Relaxed structures: R3m InSe(0001) on I41/amd YVO4(100)

6 cells of InSe(0001) on 2 of YVO4(100), with [10-10] along [010]; the film is strained by +4.2% and +2.0% in the plane and −2.0% along its normal. The learned potential PET-MAD placed the film on the substrate, for up to three pairs of terminations. DFT then relaxed up to 6 Å on each side of the interface, with the rest of the substrate held and the rest of the film rigid, and the same atoms of each slab alone.

The interface (36 In, 96 O, 36 Se, 24 V and 24 Y atoms), relaxed in r2SCAN+rVV10:
216
Lattice="0 7.1039 0 -12.5675 0 0 0 0 57.6" pbc="T T F"
O -6.686 0.001 6.657
O -0.403 0.001 6.657
O -7.448 3.547 6.656
O -1.164 3.547 6.656
O -8.986 1.297 7.79
O -2.703 1.297 7.79
O -11.431 2.249 7.789
O -5.147 2.249 7.789
V -6.292 3.55 7.842
V -0.008 3.55 7.842
O -11.432 4.851 7.784
O -5.148 4.851 7.784
O -8.983 5.801 7.788
O -2.7 5.801 7.788
V -7.842 7.101 7.844
V -1.558 7.101 7.844
Y -9.385 3.549 7.981
Y -3.102 3.549 7.981
Y -11.033 7.101 7.98
Y -4.75 7.101 7.98
O -7.35 3.552 9.22
O -1.067 3.552 9.22
O -6.783 7.098 9.221
O -0.499 7.098 9.221
O -9.89 3.553 10.157
O -3.606 3.553 10.157
O -10.529 7.1 10.159
O -4.245 7.1 10.159
Y -7.84 3.552 11.444
Y -1.556 3.552 11.444
Y -6.295 7.103 11.446
Y -0.011 7.103 11.446
V -9.428 0 11.47
V -3.144 0 11.47
O -8.339 1.308 11.472
O -2.055 1.308 11.472
O -12.079 2.243 11.473
O -5.795 2.243 11.473
V -10.992 3.552 11.469
V -4.708 3.552 11.469
O -12.083 4.859 11.474
O -5.799 4.859 11.474
O -8.339 5.795 11.477
O -2.055 5.795 11.477
O -10.52 0 12.774
O -4.236 0 12.774
O -9.902 3.552 12.774
O -3.618 3.552 12.774
O -6.76 0 13.699
O -0.477 0 13.699
O -7.378 3.552 13.699
O -1.094 3.552 13.699
Y -10.996 0 15.013
V -7.855 0 15.013
Y -4.713 0 15.013
V -1.571 0 15.013
O -8.949 1.313 15.013
O -2.665 1.313 15.013
O -11.473 2.239 15.013
O -5.189 2.239 15.013
Y -9.426 3.552 15.013
V -6.284 3.552 15.013
Y -3.142 3.552 15.013
V 0 3.552 15.013
O -11.473 4.865 15.013
O -5.189 4.865 15.013
O -8.949 5.79 15.013
O -2.665 5.79 15.013
O -6.76 0 16.326
O -0.477 0 16.326
O -7.378 3.552 16.326
O -1.094 3.552 16.326
O -10.52 0 17.251
O -4.236 0 17.251
O -9.902 3.552 17.251
O -3.618 3.552 17.251
V -9.426 0 18.565
Y -6.284 0 18.565
V -3.142 0 18.565
Y 0 0 18.565
O -8.331 1.313 18.565
O -2.048 1.313 18.565
O -12.091 2.239 18.565
O -5.807 2.239 18.565
V -10.996 3.552 18.565
Y -7.855 3.552 18.565
V -4.713 3.552 18.565
Y -1.571 3.552 18.565
O -12.091 4.865 18.565
O -5.807 4.865 18.565
O -8.331 5.79 18.565
O -2.048 5.79 18.565
O -10.52 0 19.878
O -4.236 0 19.878
O -9.902 3.552 19.878
O -3.618 3.552 19.878
O -6.76 0 20.803
O -0.477 0 20.803
O -7.378 3.552 20.803
O -1.094 3.552 20.803
Y -10.986 0.002 22.122
V -1.566 0.006 22.111
O -8.941 1.306 22.12
O -2.65 1.317 22.092
O -11.482 2.247 22.12
O -5.206 2.235 22.093
V -6.289 3.546 22.111
Y -9.437 3.55 22.122
Y -3.153 3.554 22.122
V -0.005 3.558 22.111
O -11.49 4.869 22.092
O -5.198 4.857 22.12
O -8.934 5.787 22.092
O -2.657 5.798 22.12
V -7.85 7.098 22.11
Y -4.702 7.102 22.122
O -0.466 0.026 23.424
O -7.391 3.527 23.423
O -1.107 3.578 23.424
O -6.75 7.078 23.423
O -4.213 0.093 24.345
O -3.644 3.457 24.345
O -9.928 3.647 24.344
O -10.497 7.01 24.346
Y -12.536 0.002 25.609
O -8.293 1.3 25.623
O -12.131 2.253 25.625
Y -7.89 3.551 25.607
Y -1.605 3.553 25.609
O -5.848 4.85 25.623
O -2.01 5.804 25.626
Y -6.251 7.101 25.608
V -9.433 0.006 25.703
V -10.992 3.549 25.703
V -4.709 3.556 25.702
V -3.15 7.098 25.704
O -2.021 1.302 25.889
O -5.837 2.248 25.886
O -12.121 4.856 25.889
O -8.305 5.802 25.887
O -10.574 0.139 26.906
O -9.85 3.422 26.904
O -3.569 3.685 26.905
O -4.292 6.97 26.904
Se -12.383 1.806 29.207
Se -8.11 1.79 29.208
Se -6.102 5.344 29.205
Se -1.83 5.358 29.21
Se -3.972 1.775 29.283
Se -10.246 5.325 29.284
In -10.252 0.633 30.363
In -1.873 0.628 30.45
In -3.961 4.186 30.364
In -6.056 0.612 30.454
In -12.342 4.179 30.453
In -8.158 4.164 30.45
In -10.25 0.634 33.183
In -6.064 0.618 33.232
In -1.868 0.619 33.231
In -12.348 4.171 33.233
In -8.151 4.17 33.231
In -3.967 4.186 33.184
Se -12.345 1.79 34.411
Se -8.155 1.79 34.411
Se -3.966 1.79 34.411
Se -10.25 5.342 34.411
Se -6.061 5.342 34.411
Se -1.872 5.342 34.411
Se -10.25 2.967 37.472
Se -6.061 2.967 37.472
Se -1.872 2.967 37.472
Se -12.345 6.519 37.472
Se -8.156 6.519 37.472
Se -3.967 6.519 37.472
In -12.345 1.8 38.676
In -8.156 1.8 38.676
In -3.967 1.8 38.676
In -10.25 5.352 38.676
In -6.061 5.352 38.676
In -1.872 5.352 38.676
In -12.344 1.806 41.47
In -8.155 1.806 41.47
In -3.966 1.806 41.47
In -10.25 5.358 41.47
In -6.061 5.358 41.47
In -1.871 5.358 41.47
Se -10.25 2.974 42.673
Se -6.061 2.974 42.673
Se -1.872 2.974 42.673
Se -12.345 6.526 42.673
Se -8.155 6.526 42.673
Se -3.966 6.526 42.673
Se -10.25 0.599 45.734
Se -6.061 0.599 45.734
Se -1.872 0.599 45.734
Se -12.345 4.151 45.734
Se -8.156 4.151 45.734
Se -3.967 4.151 45.734
In -10.25 2.984 46.938
In -6.061 2.984 46.938
In -1.872 2.984 46.938
In -12.345 6.536 46.938
In -8.156 6.536 46.938
In -3.967 6.536 46.938
In -10.245 2.99 49.739
In -6.056 2.99 49.739
In -1.867 2.99 49.739
In -12.34 6.542 49.739
In -8.151 6.542 49.739
In -3.961 6.542 49.739
Se -10.245 0.605 50.943
Se -6.056 0.605 50.943
Se -1.867 0.605 50.943
Se -12.34 4.157 50.943
Se -8.15 4.157 50.943
Se -3.961 4.157 50.943

The strained slab of R3m InSe(0001) alone (36 In and 36 Se atoms), relaxed in r2SCAN+rVV10:
72
Lattice="0 7.1039 0 -12.5675 0 0 0 0 35.84" pbc="T T F"
Se -12.345 1.796 7.052
Se -8.156 1.796 7.055
Se -3.967 1.797 7.057
Se -10.251 5.348 7.056
Se -6.062 5.347 7.056
Se -1.873 5.347 7.055
In -10.251 0.63 8.26
In -6.062 0.629 8.259
In -1.871 0.629 8.258
In -12.345 4.18 8.259
In -8.156 4.181 8.26
In -3.967 4.182 8.261
In -10.256 0.62 11.058
In -6.067 0.621 11.058
In -1.878 0.621 11.058
In -12.35 4.173 11.058
In -8.162 4.173 11.059
In -3.972 4.172 11.059
Se -12.351 1.788 12.257
Se -8.162 1.788 12.257
Se -3.973 1.788 12.257
Se -10.256 5.34 12.257
Se -6.067 5.34 12.257
Se -1.878 5.34 12.257
Se -10.257 2.965 15.318
Se -6.067 2.965 15.318
Se -1.878 2.965 15.318
Se -12.351 6.517 15.318
Se -8.162 6.517 15.318
Se -3.973 6.517 15.318
In -12.351 1.798 16.521
In -8.162 1.798 16.521
In -3.973 1.798 16.521
In -10.257 5.35 16.521
In -6.068 5.35 16.521
In -1.878 5.35 16.521
In -12.351 1.804 19.316
In -8.162 1.804 19.316
In -3.973 1.804 19.316
In -10.256 5.356 19.316
In -6.067 5.356 19.316
In -1.878 5.356 19.316
Se -10.256 2.972 20.518
Se -6.067 2.972 20.518
Se -1.878 2.972 20.518
Se -12.351 6.524 20.518
Se -8.162 6.524 20.518
Se -3.973 6.524 20.518
Se -10.257 0.597 23.579
Se -6.067 0.597 23.579
Se -1.878 0.597 23.579
Se -12.351 4.149 23.579
Se -8.162 4.149 23.579
Se -3.973 4.149 23.579
In -10.257 2.982 24.783
In -6.068 2.982 24.783
In -1.878 2.982 24.783
In -12.351 6.534 24.783
In -8.162 6.534 24.783
In -3.973 6.534 24.783
In -10.252 2.988 27.584
In -6.062 2.988 27.584
In -1.873 2.988 27.584
In -12.346 6.54 27.584
In -8.157 6.54 27.584
In -3.968 6.54 27.584
Se -10.251 0.603 28.788
Se -6.062 0.603 28.788
Se -1.873 0.603 28.788
Se -12.346 4.155 28.788
Se -8.157 4.155 28.788
Se -3.968 4.155 28.788
